Relaxed structures: YMoSe3

Sheets with different numbers of (0001) layers were taken from layered YMoSe3, stacked as in the bulk. Indices refer to the conventional cell of the ordered crystal (P3m1). Each sheet stands free in vacuum, and its atoms and in-plane lattice relaxed.

YMoSe3 (P3m1), spin-polarized, relaxed in PBE+D3(BJ) (GPAW):
{"group": "P3m1", "cell": {"a": 3.94, "c": 9.514}, "sites": [["Mo", "1c", "2/3", "1/3", 0.6135], ["Se", "1a", 0, 0, 0.7112], ["Se", "1b", "1/3", "2/3", 0.0126], ["Se", "1c", "2/3", "1/3", 0.359], ["Y", "1a", 0, 0, 0.1714]]}

A sheet of YMoSe3 (P3m1), 1 layer, spin-polarized, unstable to distortion according to a learned potential, relaxed in PBE+D3(BJ) (GPAW):
5
Lattice="3.9554 0 0 -1.9777 3.4255 0 0 0 19.6453" pbc="T T F"
Se 1.978 1.142 6.512
Y 0 0 7.987
Se 0 2.284 9.81
Mo 0 2.284 12.218
Se 0 0 13.149

A sheet of YMoSe3 (P3m1), 2 layers, spin-polarized, relaxed in PBE+D3(BJ) (GPAW):
10
Lattice="3.95 0 0 -1.975 3.4208 0 0 0 29.1678" pbc="T T F"
Se 1.975 1.14 6.512
Y 0 0 7.99
Se 0 2.281 9.814
Mo 0 2.281 12.218
Se 0 0 13.146
Se 1.975 1.14 16.026
Y 0 0 17.532
Se 0 2.281 19.317
Mo 0 2.281 21.743
Se 0 0 22.668
